Relaxed surfaces of La3MnFe2C6 (Amm2)

Miller indices refer to the conventional cell with roughly a = 4.0 Å, b = 13.9 Å, c = 6.1 Å. A slab's termination, or an adsorbate's site, needn't be the most stable one. Unless it was free, the lattice is the bulk crystal's, which may come from another functional.

A (100) slab (36 C, 12 Fe, 18 La and 6 Mn atoms, net moment 2.1 μB), relaxed in r2SCAN with the first 30 atoms held:
72
Lattice="7.5788 0 0 2.6732 11.1164 0 0 0 27.9395" pbc="T T F"
La 4.192 1.85 11.92
La 8.476 3.768 11.92
La 5.124 5.552 11.92
La 9.318 7.408 11.92
La 6.023 9.326 11.92
La 2.671 11.11 11.92
C 3.319 0.049 13.97
C 6.256 1.258 13.97
Fe 1.865 1.454 13.97
C 7.541 1.82 13.97
C 2.857 3.174 13.97
Mn 6.12 3.304 13.97
C 4.135 3.737 13.97
C 7.145 5.064 13.97
Fe 2.785 5.165 13.97
C 8.445 5.607 13.97
C 3.803 6.816 13.97
Fe 6.991 7.012 13.97
C 5.088 7.378 13.97
C 7.983 8.733 13.97
Mn 3.667 8.862 13.97
C 9.261 9.295 13.97
C 4.692 10.622 13.97
Fe 7.911 10.723 13.97
La 4.192 1.85 16.02
La 8.476 3.768 16.02
La 5.124 5.552 16.02
La 9.318 7.408 16.02
La 6.023 9.326 16.02
La 2.671 11.11 16.02
La 4.195 1.757 8.134
La 5.213 5.565 8.088
La 9.28 7.433 8.131
C 6.236 1.246 9.827
Mn 6.167 3.344 9.801
C 4.159 3.795 9.808
Fe 2.731 5.166 9.764
C 8.398 5.649 9.837
C 3.742 6.866 9.799
C 3.309 0.045 9.878
Fe 1.799 1.552 9.873
C 2.884 3.215 9.886
C 7.115 5.14 9.908
Fe 6.953 7.089 9.879
C 5.031 7.412 9.921
Mn 3.677 8.942 9.851
C 9.258 9.345 9.921
Fe 7.872 10.746 9.854
C 7.457 1.844 9.983
C 7.986 8.781 9.951
C 4.706 10.75 10.036
C 4.057 3.791 17.901
C 6.236 1.317 18.001
Mn 6.039 3.356 18.024
C 7.134 5.076 18.031
C 8.427 5.615 18.004
C 3.854 6.887 17.961
C 9.204 9.363 18.045
C 3.247 0.041 18.052
C 2.869 3.177 18.101
Fe 2.777 5.269 18.062
Fe 7.008 7.039 18.105
C 5.118 7.381 18.13
Mn 3.58 8.837 18.133
C 7.96 8.782 18.067
Fe 7.838 10.806 18.077
Fe 1.87 1.505 18.158
C 7.507 1.905 18.163
C 4.616 10.637 18.159
La 0.981 3.737 19.778
La 6.072 9.24 19.829
La 10.167 11.075 19.841

A (100) slab (36 C, 12 Fe, 18 La and 6 Mn atoms), relaxed in r2SCAN with the first 24 atoms held:
72
Lattice="7.5788 0 0 2.6732 11.1164 0 0 0 25.8896" pbc="T T F"
La 4.192 1.85 11.92
La 8.476 3.768 11.92
La 5.124 5.552 11.92
La 9.318 7.408 11.92
La 6.023 9.326 11.92
La 2.671 11.11 11.92
C 3.319 0.049 13.97
C 6.256 1.258 13.97
Fe 1.865 1.454 13.97
C 7.541 1.82 13.97
C 2.857 3.174 13.97
Mn 6.12 3.304 13.97
C 4.135 3.737 13.97
C 7.145 5.064 13.97
Fe 2.785 5.165 13.97
C 8.445 5.607 13.97
C 3.803 6.816 13.97
Fe 6.991 7.012 13.97
C 5.088 7.378 13.97
C 7.983 8.733 13.97
Mn 3.667 8.862 13.97
C 9.261 9.295 13.97
C 4.692 10.622 13.97
Fe 7.911 10.723 13.97
La 4.214 1.806 8.038
La 5.161 5.516 8.038
La 9.34 7.364 8.037
La 2.709 11.074 8.038
La 0.911 3.648 8.05
La 6.036 9.206 8.05
Fe 1.899 1.45 9.791
Fe 2.773 5.143 9.8
Fe 7.025 7.009 9.791
Fe 7.899 10.701 9.8
C 3.312 0.025 9.864
C 6.254 1.239 9.856
C 7.532 1.842 9.854
C 2.849 3.148 9.877
Mn 6.124 3.3 9.86
C 4.151 3.715 9.886
C 7.124 5.043 9.865
C 8.438 5.583 9.864
C 3.801 6.797 9.856
C 5.079 7.4 9.854
C 7.975 8.706 9.877
Mn 3.672 8.858 9.86
C 9.277 9.273 9.886
C 4.671 10.601 9.865
La 4.231 1.822 16.017
La 0.919 3.707 16.018
La 5.115 5.547 16.015
La 1.778 7.38 16.017
La 6.045 9.266 16.018
La 10.241 11.105 16.015
C 3.22 0.133 17.9
C 6.213 1.372 17.929
C 4.041 3.838 17.872
C 7.114 5.208 17.897
C 8.346 5.691 17.9
C 3.76 6.93 17.929
C 9.167 9.396 17.872
C 4.661 10.767 17.897
C 7.445 1.863 17.965
C 2.874 3.239 17.998
C 4.992 7.421 17.965
C 8 8.798 17.998
Fe 1.778 1.598 18.065
Fe 6.904 7.156 18.065
Mn 6.054 3.421 18.166
Fe 2.671 5.283 18.167
Mn 3.601 8.979 18.166
Fe 7.797 10.842 18.167

A (111) slab (48 C, 16 Fe, 24 La and 8 Mn atoms), relaxed in r2SCAN with the first 38 atoms held:
96
Lattice="8.6166 0 0 0.4005 12.1396 0 0 0 28.6224" pbc="T T F"
Fe 3.632 1.366 11.91
Fe 8.14 7.436 11.91
C 5.657 3.833 12.024
C 1.549 9.903 12.024
La 1.737 3.944 12.204
La 6.245 10.014 12.204
C 8.203 5.626 12.741
C 4.095 11.696 12.741
Fe 7.331 3.862 13
Fe 3.222 9.931 13
C 4.819 0.316 13.072
C 0.711 6.386 13.072
La 0.996 0.45 13.299
La 5.504 6.52 13.299
C 7.466 2.107 13.85
C 3.358 8.177 13.85
Mn 6.565 0.299 14.11
Mn 2.457 6.369 14.11
C 8.61 2.853 14.198
C 4.502 8.922 14.198
La 4.714 2.892 14.424
La 0.606 8.962 14.424
C 2.576 4.521 14.992
C 7.085 10.591 14.992
Fe 1.681 2.815 15.212
Fe 6.189 8.884 15.212
C 3.707 5.282 15.326
C 8.215 11.352 15.326
La 8.403 5.393 15.506
La 4.295 11.463 15.506
C 1.744 1.006 16.043
C 6.253 7.075 16.043
Fe 5.38 5.31 16.302
Fe 1.272 11.38 16.302
C 2.868 1.765 16.374
C 7.377 7.835 16.374
La 7.662 1.899 16.601
La 3.553 7.969 16.601
La 8.442 0.222 8.035
La 4.334 6.292 8.035
C 6.455 1.718 8.589
C 2.347 7.787 8.589
Fe 1.555 6.061 8.734
Fe 6.063 12.131 8.734
C 7.545 2.415 8.914
C 3.437 8.485 8.914
La 3.694 2.577 9.068
La 8.203 8.647 9.068
C 1.511 4.249 9.471
C 6.02 10.318 9.471
Fe 0.651 2.455 9.671
Fe 5.16 8.525 9.671
C 2.717 4.921 9.794
C 7.225 10.991 9.794
La 7.458 5.001 10.023
La 3.35 11.071 10.023
C 0.828 0.658 10.493
C 5.337 6.728 10.493
Mn 4.44 4.918 10.763
Mn 8.949 10.988 10.763
C 1.964 1.411 10.851
C 6.473 7.481 10.851
La 6.661 1.424 11.249
La 2.553 7.494 11.249
C 4.532 3.08 11.672
C 0.424 9.15 11.672
C 5.481 3.53 17.156
C 1.373 9.6 17.156
Mn 4.568 1.737 17.436
Mn 0.46 7.807 17.436
C 6.597 4.297 17.505
C 2.489 10.367 17.505
La 2.849 4.293 17.65
La 7.357 10.362 17.65
C 0.479 6.022 18.367
C 4.988 12.091 18.367
Fe 8.194 4.38 18.524
Fe 4.086 10.45 18.524
C 5.752 0.701 18.698
C 1.644 6.77 18.698
La 1.908 0.732 18.83
La 6.416 6.802 18.83
C 8.37 2.415 19.384
C 4.261 8.485 19.384
Fe 7.452 0.772 19.511
Fe 3.344 6.842 19.511
C 0.596 3.4 19.754
C 5.104 9.47 19.754
La 5.821 3.207 19.869
La 1.713 9.277 19.869
Mn 1.457 5.103 19.964
Mn 5.965 11.173 19.964
C 4.603 5.443 20.14
C 0.495 11.513 20.14
C 3.353 5.077 20.363
C 7.861 11.147 20.363

A (102) slab (60 C, 20 Fe, 30 La and 10 Mn atoms), relaxed in r2SCAN with the first 44 atoms held:
120
Lattice="8.6166 0 0 -3.5009 16.4238 0 0 0 26.3683" pbc="T T F"
Fe 2.615 0.31 11.218
Mn 6.358 3.053 11.226
Fe 1.474 5.799 11.223
Fe 5.173 8.522 11.218
Mn 0.299 11.265 11.226
Fe 4.032 14.01 11.223
C 1.537 4.476 12.712
C 2.662 5.305 12.709
C 5.309 7.257 12.701
C 6.453 8.08 12.721
C 4.095 12.688 12.712
C 5.22 13.517 12.709
C -0.75 15.469 12.701
C 0.394 16.292 12.721
C 6.478 1.715 12.776
C 7.608 2.546 12.776
C 0.419 9.927 12.776
C 1.549 10.758 12.776
La 3.687 2.72 12.897
La -1.162 5.519 12.864
La 2.556 8.207 12.912
La 6.245 10.932 12.897
La 1.396 13.731 12.864
La 5.114 16.419 12.912
Fe 5.582 0.241 13.664
Fe 0.665 2.965 13.658
Mn 4.407 5.707 13.667
Fe -0.477 8.453 13.664
Fe 3.222 11.176 13.658
Mn -1.651 13.919 13.667
C 0.8 1.7 15.142
C 0.711 7.959 15.15
C 3.358 9.912 15.142
C 3.269 16.171 15.15
C 1.944 2.523 15.161
C 4.527 4.37 15.217
C 5.657 5.2 15.217
C -0.413 7.131 15.152
C 4.502 10.735 15.161
C -1.532 12.582 15.217
C -0.401 13.412 15.217
C 2.145 15.343 15.152
La 6.664 2.65 15.352
La 0.606 10.862 15.352
C 0.614 2.054 7.983
C 5.403 5.453 8.038
C -0.587 7.387 8.037
C 0.445 8.203 7.999
C 3.171 10.266 7.983
C -0.656 13.665 8.038
C 1.971 15.599 8.037
C 3.003 16.415 7.999
La 2.683 0.18 8.079
C 1.736 2.727 8.055
La 6.438 2.975 8.104
C 4.358 4.649 8.054
La 1.566 5.681 8.103
La 5.241 8.392 8.079
C 4.294 10.939 8.055
La 0.38 11.187 8.104
C -1.701 12.86 8.054
La 4.124 13.893 8.103
Mn 8.256 0.453 8.768
Fe 3.412 3.169 8.764
Fe 7.133 5.905 8.757
Mn 2.197 8.665 8.768
Fe 5.97 11.381 8.764
Fe 1.074 14.117 8.757
C 3.502 1.803 10.22
C 4.633 2.646 10.221
C 7.262 4.581 10.22
C -0.201 5.399 10.241
C 6.06 10.015 10.22
C -1.425 10.858 10.221
C 1.203 12.793 10.22
C 2.357 13.611 10.241
C 2.374 7.271 10.3
C 3.502 8.098 10.299
C 4.932 15.483 10.3
C -2.556 16.31 10.299
La 0.794 2.87 10.546
La 3.352 11.082 10.546
La 5.64 0.093 10.556
La 4.514 5.551 10.559
La -0.419 8.305 10.556
La -1.545 13.763 10.559
La 1.741 5.372 15.294
La 5.505 8.16 15.286
La 4.299 13.584 15.294
La -0.553 16.372 15.286
Mn 8.488 0.184 16.126
Fe 3.63 2.919 16.09
Fe 7.318 5.622 16.076
Mn 2.43 8.396 16.126
Fe 6.188 11.131 16.09
Fe 1.259 13.834 16.076
C 4.9 2.379 17.531
C 7.431 4.269 17.53
C -1.159 10.591 17.531
C 1.372 12.481 17.53
C 3.821 1.559 17.573
C -0.083 5.068 17.589
C 3.743 7.751 17.626
C 6.379 9.771 17.573
C 2.475 13.279 17.589
C -2.315 15.963 17.626
La 1.102 2.536 17.734
C 2.657 6.965 17.668
La 3.659 10.748 17.734
C 5.215 15.177 17.668
La 4.809 5.159 17.763
La -0.183 7.902 17.765
La -1.25 13.371 17.763
La 2.375 16.114 17.765
Fe 1.599 5.56 18.204
Fe 4.157 13.772 18.203
Fe 2.827 0.152 18.255
Fe 5.385 8.364 18.255
Mn 6.676 2.638 18.488
Mn 0.617 10.85 18.488

A (131) slab (48 C, 16 Fe, 24 La and 8 Mn atoms), relaxed in r2SCAN with the first 48 atoms held:
96
Lattice="11.1657 0 0 1.8144 11.2884 0 0 0 25.1621" pbc="T T F"
Fe 5.061 0.04 10.581
Fe 10.926 1.912 10.56
Mn 5.659 3.793 10.576
Fe 11.551 5.684 10.581
Fe 6.25 7.556 10.56
Mn 12.149 9.438 10.576
La 8.154 0.478 10.835
La 2.846 2.357 10.805
La 8.764 4.309 10.828
La 3.478 6.122 10.835
La 9.336 8.001 10.805
La 4.088 9.953 10.828
C 11.031 0.013 11.011
C 5.752 1.796 11.03
C 11.599 3.733 10.979
C 6.355 5.657 11.011
C 12.242 7.44 11.03
C 6.924 9.377 10.979
C 1.301 4.45 11.805
C 7.791 10.094 11.805
C 0.748 0.714 11.857
C 6.624 2.513 11.861
C 7.238 6.358 11.857
C 1.948 8.158 11.861
Fe 2.05 0.524 13.321
Fe 7.915 2.396 13.301
Mn 2.649 4.277 13.316
Fe 8.54 6.168 13.321
Fe 3.24 8.04 13.301
Mn 9.139 9.922 13.316
La 11.001 2.841 13.545
La 6.325 8.485 13.545
La 5.143 0.962 13.575
La 5.753 4.793 13.569
La 11.633 6.606 13.575
La 12.243 10.437 13.569
C 8.589 4.217 13.719
C 3.913 9.861 13.719
C 8.02 0.497 13.751
C 2.741 2.28 13.77
C 3.344 6.141 13.751
C 9.231 7.924 13.77
C 9.456 4.934 14.546
C 4.781 10.578 14.546
C 8.903 1.198 14.597
C 3.613 2.997 14.602
C 4.227 6.842 14.597
C 10.103 8.642 14.602
Mn 8.584 3.33 7.861
Fe 3.454 5.203 7.942
Mn 3.909 8.974 7.861
Fe 9.945 10.847 7.942
Fe 2.867 1.45 7.96
Fe 9.357 7.094 7.96
La 11.137 0.045 8.194
La 5.78 1.913 8.171
La 11.696 3.831 8.226
La 6.461 5.689 8.194
La 12.27 7.557 8.171
La 7.02 9.475 8.226
C 8.742 1.364 8.297
C 3.419 3.282 8.257
C 9.306 5.186 8.297
C 4.067 7.009 8.297
C 9.909 8.927 8.257
C 4.63 10.83 8.297
C 9.663 2.037 9.121
C 4.35 3.95 9.107
C 4.987 7.682 9.121
C 10.84 9.595 9.107
C 3.765 0.169 9.152
C 10.256 5.813 9.152
Mn 10.915 4.762 15.946
Mn 6.239 10.406 15.946
Fe 10.26 1.025 15.956
Fe 4.975 2.903 15.965
Fe 5.584 6.67 15.956
Fe 11.465 8.548 15.965
La 2.226 1.345 16.348
La 8.121 3.229 16.323
C 5.686 4.664 16.348
La 8.716 6.989 16.348
La 3.446 8.874 16.323
C 12.176 10.308 16.348
C 5.111 0.951 16.393
C 11.043 2.678 16.38
La 2.883 5.127 16.368
C 11.601 6.595 16.393
C 6.367 8.322 16.38
La 9.373 10.771 16.368
C 6.769 5.384 16.692
C 2.093 11.028 16.692
C 6.17 1.649 16.802
C 0.91 3.46 16.759
C 1.494 7.293 16.802
C 7.401 9.105 16.758
